Relaxed surfaces of LaCa2V2O7 (Cmc21)

Miller indices refer to the conventional cell with roughly a = 19.8 Å, b = 5.4 Å, c = 5.4 Å. A slab's termination, or an adsorbate's site, needn't be the most stable one. Unless it was free, the lattice is the bulk crystal's, which may come from another functional.

A (100) slab (4 Ca, 2 La, 14 O and 4 V atoms), relaxed in r2SCAN with the first 4 atoms held:
24
Lattice="5.4499 0 0 0 5.3919 0 0 0 23.4891" pbc="T T F"
La 4.057 0.09 11.745
O 4.399 2.672 11.745
La 1.393 2.786 11.745
O 1.051 5.368 11.745
O 1.695 0.153 7.828
O 3.755 2.849 7.828
Ca 1.517 2.481 8.078
Ca 3.933 5.176 8.078
O 5.221 1.152 9.547
O 0.229 3.848 9.547
V 4.129 2.653 9.674
V 1.321 5.349 9.674
O 2.515 1.504 10.013
O 2.934 4.2 10.013
O 2.515 1.506 13.477
O 2.935 4.202 13.477
V 4.129 2.654 13.816
V 1.321 5.35 13.816
O 5.221 1.152 13.942
O 0.229 3.848 13.942
Ca 1.517 2.482 15.411
Ca 3.933 5.178 15.411
O 1.695 0.154 15.662
O 3.755 2.85 15.662

A (100) slab with H added as an adsorbate (8 Ca, 1 H, 4 La, 28 O and 8 V atoms, net moment 0.8 μB), relaxed in r2SCAN with the first 28 atoms held:
49
Lattice="5.4499 5.3919 0 -5.4499 5.3919 0 0 0 23.4891" pbc="T T F"
O -1.695 2.849 6.578
O -3.755 5.545 6.578
O 1.695 5.545 6.578
O -1.695 8.241 6.578
Ca 1.517 2.481 6.828
Ca -1.517 5.176 6.828
Ca 3.933 5.176 6.828
Ca 1.517 7.872 6.828
O -0.229 1.152 8.297
O 0.229 3.848 8.297
O -0.229 6.544 8.297
O 0.229 9.24 8.297
V -1.321 2.653 8.424
V -4.129 5.349 8.424
V 1.321 5.349 8.424
V -1.321 8.045 8.424
O -2.515 4.2 8.763
O 2.934 4.2 8.763
O -2.934 6.896 8.763
O 2.515 6.896 8.763
O -1.051 2.672 10.495
La 1.393 2.786 10.495
O -4.399 5.368 10.495
O 1.051 5.368 10.495
La -1.393 5.482 10.495
La 4.057 5.482 10.495
O -1.051 8.064 10.495
La 1.393 8.177 10.495
O 2.923 4.206 12.231
O -2.491 4.253 12.239
O -2.922 6.931 12.303
O 2.524 6.861 12.274
V 1.312 5.335 12.488
V -4.107 5.393 12.505
V -1.345 2.648 12.575
V -1.293 8.074 12.586
O -0.212 1.113 12.71
O 0.22 3.819 12.676
O -0.199 6.519 12.681
O 0.326 9.201 12.751
Ca -1.347 5.116 14.131
Ca 3.84 5.257 14.122
Ca 1.609 2.714 14.163
Ca 1.437 7.696 14.162
O -1.754 2.802 14.418
O -1.588 8.313 14.43
O 1.594 5.368 14.485
O -3.619 5.707 14.636
H -4.066 5.213 15.328

A (100) slab (8 Ca, 4 La, 28 O and 8 V atoms), relaxed in r2SCAN with the first 28 atoms held:
48
Lattice="5.4499 5.3919 0 -5.4499 5.3919 0 0 0 23.4891" pbc="T T F"
O -1.695 2.849 6.578
O -3.755 5.545 6.578
O 1.695 5.545 6.578
O -1.695 8.241 6.578
Ca 1.517 2.481 6.828
Ca -1.517 5.176 6.828
Ca 3.933 5.176 6.828
Ca 1.517 7.872 6.828
O -0.229 1.152 8.297
O 0.229 3.848 8.297
O -0.229 6.544 8.297
O 0.229 9.24 8.297
V -1.321 2.653 8.424
V -4.129 5.349 8.424
V 1.321 5.349 8.424
V -1.321 8.045 8.424
O -2.515 4.2 8.763
O 2.934 4.2 8.763
O -2.934 6.896 8.763
O 2.515 6.896 8.763
O -1.051 2.672 10.495
La 1.393 2.786 10.495
O -4.399 5.368 10.495
O 1.051 5.368 10.495
La -1.393 5.482 10.495
La 4.057 5.482 10.495
O -1.051 8.064 10.495
La 1.393 8.177 10.495
O -2.515 4.207 12.226
O 2.932 4.2 12.226
O -2.934 6.898 12.223
O 2.511 6.895 12.232
V -1.323 2.652 12.57
V 1.32 5.345 12.561
V -4.127 5.35 12.569
V -1.317 8.047 12.56
O -0.227 1.15 12.695
O 0.228 3.847 12.693
O -0.227 6.539 12.69
O 0.236 9.242 12.688
Ca 1.535 2.49 14.156
Ca -1.513 5.172 14.16
Ca 3.933 5.178 14.16
Ca 1.504 7.856 14.164
O -1.71 2.848 14.409
O 1.695 5.534 14.413
O -3.747 5.556 14.406
O -1.681 8.246 14.412
